Relaxed structures: Fm-3m Pt(111) on P-3m1 PdTe2(0001)

9 cells of Pt(111) on 4 of PdTe2(0001), with [01-1] along [11-20]; the film is strained by −2.8% and −2.8% in the plane and +4.0% along its normal. The learned potential PET-MAD placed the film on the substrate, for up to three pairs of terminations. DFT then relaxed up to 6 Å on each side of the interface, with the rest of the substrate held and the rest of the film rigid, and the same atoms of each slab alone.

The interface (Pd12Pt54Te24), relaxed in r2SCAN+rVV10:
90
Lattice="8.1114 0 0 -4.0557 7.0247 0 0 0 40.32" pbc="T T F"
Te 2.026 1.171 6.518
Te 6.081 1.171 6.518
Te -0.002 4.683 6.518
Te 4.054 4.683 6.518
Pd 2.026 3.511 7.887
Pd 6.082 3.511 7.887
Pd -0.002 7.024 7.887
Pd 4.054 7.024 7.887
Te -0.003 2.341 9.23
Te 4.053 2.341 9.23
Te -2.031 5.853 9.23
Te 2.025 5.853 9.23
Te 2.028 1.171 11.692
Te 6.083 1.171 11.692
Te 0 4.683 11.692
Te 4.056 4.683 11.692
Pd 0 0 13.059
Pd 4.056 0 13.059
Pd -2.028 3.512 13.059
Pd 2.028 3.512 13.059
Te 0 2.342 14.427
Te 4.056 2.342 14.427
Te -2.028 5.854 14.427
Te 2.028 5.854 14.427
Te 2.093 1.127 16.803
Te 6.04 1.13 16.825
Te 0.009 4.735 16.822
Te 4.069 4.669 16.793
Pd 2.075 3.506 18.138
Pd 6.078 3.511 18.149
Pd 4.081 6.977 18.139
Pd 0.023 7.008 18.294
Te 0.029 2.318 19.359
Te 4.079 2.335 19.672
Te -2.011 5.83 19.669
Te 2.059 5.828 19.668
Pt 0.026 2.305 21.886
Pt 1.375 4.643 21.943
Pt 2.732 6.993 21.949
Pt 2.733 2.299 21.97
Pt 5.436 2.301 21.966
Pt -1.321 4.647 21.961
Pt 4.085 4.644 22.025
Pt -2.671 6.988 21.971
Pt 0.029 6.986 22.087
Pt 0.029 0.747 24.3
Pt -1.323 3.091 24.31
Pt 1.383 3.092 24.299
Pt 2.732 0.75 24.401
Pt 5.445 0.749 24.404
Pt 4.087 3.089 24.412
Pt -2.672 5.43 24.411
Pt 0.033 5.424 24.404
Pt 2.733 5.432 24.395
Pt 1.372 1.544 26.695
Pt 4.076 1.544 26.749
Pt 6.79 1.543 26.702
Pt 0.025 3.876 26.703
Pt 2.719 3.883 26.736
Pt 5.436 3.88 26.741
Pt -1.333 6.226 26.749
Pt 1.373 6.226 26.747
Pt 4.075 6.231 26.736
Pt 1.313 0.021 29.07
Pt 4.016 0.021 29.07
Pt 6.72 0.021 29.07
Pt -0.039 2.363 29.07
Pt 2.664 2.363 29.07
Pt 5.368 2.363 29.07
Pt -1.391 4.704 29.07
Pt 1.313 4.704 29.07
Pt 4.016 4.704 29.07
Pt -0.037 0.8 31.417
Pt 2.667 0.8 31.417
Pt 5.371 0.8 31.417
Pt -1.389 3.142 31.417
Pt 1.315 3.142 31.417
Pt 4.019 3.142 31.417
Pt -2.741 5.483 31.417
Pt -0.037 5.483 31.417
Pt 2.667 5.483 31.417
Pt 1.312 1.58 33.807
Pt 4.015 1.58 33.807
Pt 6.719 1.58 33.807
Pt -0.04 3.922 33.807
Pt 2.663 3.922 33.807
Pt 5.367 3.922 33.807
Pt -1.392 6.263 33.807
Pt 1.312 6.263 33.807
Pt 4.015 6.263 33.807

The strained slab of Fm-3m Pt(111) alone (Pt54), relaxed in r2SCAN+rVV10:
54
Lattice="8.1114 0 0 -4.0557 7.0247 0 0 0 25.6" pbc="T T F"
Pt 0.906 1.804 6.874
Pt 3.61 1.804 6.874
Pt 6.313 1.804 6.874
Pt -0.446 4.145 6.874
Pt 2.258 4.145 6.874
Pt 4.962 4.145 6.874
Pt -1.798 6.487 6.874
Pt 0.906 6.487 6.874
Pt 3.61 6.487 6.874
Pt 0.619 0.409 9.261
Pt 3.322 0.409 9.261
Pt 6.026 0.409 9.261
Pt -0.733 2.75 9.261
Pt 1.97 2.75 9.261
Pt 4.674 2.75 9.261
Pt -2.085 5.092 9.261
Pt 0.619 5.092 9.261
Pt 3.322 5.092 9.261
Pt 1.604 1.401 11.619
Pt 4.308 1.401 11.619
Pt 7.011 1.401 11.619
Pt 0.252 3.743 11.619
Pt 2.956 3.743 11.619
Pt 5.66 3.743 11.619
Pt -1.1 6.084 11.619
Pt 1.604 6.084 11.619
Pt 4.308 6.084 11.619
Pt 0.044 2.302 13.969
Pt 2.748 2.302 13.969
Pt 5.452 2.302 13.969
Pt -1.308 4.643 13.969
Pt 1.396 4.643 13.969
Pt 4.1 4.643 13.969
Pt -2.659 6.985 13.969
Pt 0.044 6.985 13.969
Pt 2.748 6.985 13.969
Pt 0.047 0.739 16.315
Pt 2.751 0.739 16.315
Pt 5.454 0.739 16.315
Pt -1.305 3.081 16.315
Pt 1.399 3.081 16.315
Pt 4.102 3.081 16.315
Pt -2.657 5.422 16.315
Pt 0.047 5.422 16.315
Pt 2.75 5.422 16.315
Pt 1.395 1.519 18.705
Pt 4.099 1.519 18.705
Pt 6.803 1.519 18.705
Pt 0.043 3.861 18.705
Pt 2.747 3.861 18.705
Pt 5.451 3.861 18.705
Pt -1.309 6.202 18.705
Pt 1.395 6.202 18.705
Pt 4.099 6.202 18.705
